Relaxed surfaces of Ir3B3Ru2 (P-6m2)

Miller indices refer to the conventional cell with roughly a = 2.8 Å, c = 13.1 Å. A slab's termination, or an adsorbate's site, needn't be the most stable one. Unless it was free, the lattice is the bulk crystal's, which may come from another functional.

A (0001) slab (3 B, 3 Ir and 2 Ru atoms, net moment 0.9 μB), relaxed in r2SCAN with the first 3 atoms held:
8
Lattice="2.8268 0 0 -1.4134 2.4481 0 0 0 25.1902" pbc="T T F"
B 0 0 11.46
Ru 0 1.632 12.881
B 0 0 14.347
Ir 0 1.632 7.202
B 0 0 8.523
Ru 0 1.632 10.037
Ir 0 1.632 15.709
Ir 0 0 17.924

A (10-10) slab (15 B, 15 Ir and 10 Ru atoms), relaxed in r2SCAN with the first 16 atoms held:
40
Lattice="2.8268 0 0 0 13.0412 0 0 0 25.0283" pbc="T T F"
Ir 0 2.271 10.474
Ru 0 5.099 10.474
Ru 0 7.942 10.474
Ir 0 10.77 10.474
Ir 0 0 12.106
B 0 3.633 12.106
B 0 6.521 12.106
B 0 9.408 12.106
Ir 1.413 2.271 12.922
Ru 1.413 5.099 12.922
Ru 1.413 7.942 12.922
Ir 1.413 10.77 12.922
Ir 1.413 0 14.554
B 1.413 3.633 14.554
B 1.413 6.521 14.554
B 1.413 9.408 14.554
B 0 3.62 7.248
B 0 9.422 7.248
B 0 6.521 7.308
Ir 0 0 7.594
Ir 1.413 2.314 7.912
Ru 1.413 5.11 7.945
Ru 1.413 7.931 7.945
Ir 1.413 10.727 7.912
B 1.413 3.606 9.608
B 1.413 6.521 9.63
B 1.413 9.435 9.608
Ir 1.413 0 9.815
Ir 0 2.283 15.299
Ir 0 10.759 15.299
Ru 0 5.102 15.383
Ru 0 7.939 15.383
Ir 0 0 16.862
B 0 3.594 17.115
B 0 6.521 17.113
B 0 9.447 17.115
Ir 1.413 2.138 17.659
Ir 1.413 10.903 17.659
Ru 1.413 5.065 17.754
Ru 1.413 7.976 17.754

A (10-11) slab (15 B, 15 Ir and 10 Ru atoms), relaxed in r2SCAN with the first 14 atoms held:
40
Lattice="2.8268 0 0 1.4134 13.269 0 0 0 26.163" pbc="T T F"
Ru 2.827 7.204 11.213
Ir 1.413 12.366 11.352
Ir 2.827 9.983 11.735
B 2.827 2.667 12.022
Ir 1.413 1.178 12.573
B 2.827 5.505 12.555
Ru 1.413 3.958 13.095
B 2.827 8.344 13.088
Ru 1.413 6.752 13.619
Ir 2.827 11.914 13.758
Ir 1.413 9.531 14.141
B 1.413 2.215 14.428
Ir 2.827 0.726 14.979
B 1.413 5.054 14.961
B 2.827 3.393 7.347
B 2.827 6.376 7.832
Ir 1.413 2.034 7.872
Ru 1.413 4.865 8.174
B 2.827 9.26 8.311
Ru 1.413 7.656 8.717
Ir 2.827 12.797 9.133
Ir 1.413 10.426 9.189
B 1.413 3.113 9.62
B 1.413 5.963 10.094
Ir 2.827 1.599 10.213
B 1.413 8.835 10.635
Ru 2.827 4.408 10.662
Ru 2.827 3.5 15.52
B 1.413 7.864 15.494
Ru 2.827 6.293 16.043
Ir 1.413 11.487 16.054
Ir 2.827 9.064 16.48
B 2.827 1.735 17.004
Ir 1.413 0.227 17.27
B 2.827 4.61 17.485
Ru 1.413 3.075 17.863
B 2.827 7.467 18.066
Ir 2.827 11.08 18.286
Ru 1.413 5.921 18.399
Ir 1.413 8.856 18.778

A (20-21) slab (27 B, 27 Ir and 18 Ru atoms, net moment 1 μB), relaxed in r2SCAN with the first 28 atoms held:
72
Lattice="2.8268 0 0 1.4134 26.197 0 0 0 25.6489" pbc="T T F"
Ru 2.827 7.602 10.863
B 1.413 16.372 10.866
Ir 2.827 10.418 11.127
B 1.413 19.247 11.136
B 1.413 22.123 11.406
Ir 2.827 14.94 11.551
Ir 1.413 25.739 11.745
Ru 2.827 17.756 11.816
B 2.827 3.159 12.085
Ru 2.827 20.587 12.081
Ir 2.827 23.402 12.345
B 2.827 6.035 12.355
B 2.827 8.91 12.624
Ir 1.413 1.727 12.77
Ru 1.413 4.543 13.034
Ir 2.827 12.527 12.964
Ru 1.413 7.374 13.3
B 2.827 16.144 13.303
Ir 1.413 10.189 13.564
B 2.827 19.019 13.573
B 2.827 21.894 13.843
Ir 1.413 14.711 13.989
Ir 2.827 25.511 14.183
Ru 1.413 17.527 14.253
B 1.413 2.931 14.522
Ru 1.413 20.358 14.519
B 1.413 5.806 14.792
Ir 1.413 23.173 14.783
B 2.827 3.443 7.357
B 2.827 6.447 7.564
B 2.827 9.35 7.782
Ir 1.413 2.142 8.011
Ru 1.413 4.978 8.049
Ru 1.413 7.799 8.334
Ir 1.413 10.593 8.55
Ir 2.827 12.934 8.464
B 2.827 16.572 8.502
B 2.827 19.474 8.818
B 2.827 22.385 9.046
Ir 1.413 15.21 9.051
Ru 1.413 18.006 9.31
Ir 2.827 25.969 9.491
Ru 1.413 20.828 9.572
B 1.413 3.379 9.652
Ir 1.413 23.626 9.841
B 1.413 6.258 9.864
B 1.413 9.17 10.133
Ir 2.827 1.927 10.385
Ru 2.827 4.766 10.57
Ir 1.413 12.746 10.669
Ir 2.827 1.521 15.142
B 1.413 8.652 15.067
Ir 1.413 12.305 15.323
Ru 2.827 4.32 15.486
Ru 2.827 7.139 15.758
Ir 2.827 9.937 15.943
B 1.413 15.896 15.9
B 1.413 18.797 16.107
Ir 2.827 14.417 16.317
B 1.413 21.694 16.425
Ir 1.413 25.311 16.507
Ru 2.827 17.307 16.624
Ru 2.827 20.178 16.891
B 2.827 2.665 17.066
Ir 2.827 23.099 17.101
B 2.827 5.574 17.345
Ir 1.413 1.169 17.483
Ir 2.827 12.095 17.561
B 2.827 8.476 17.663
Ru 1.413 4.065 17.847
Ru 1.413 6.96 18.138
Ir 1.413 9.922 18.258
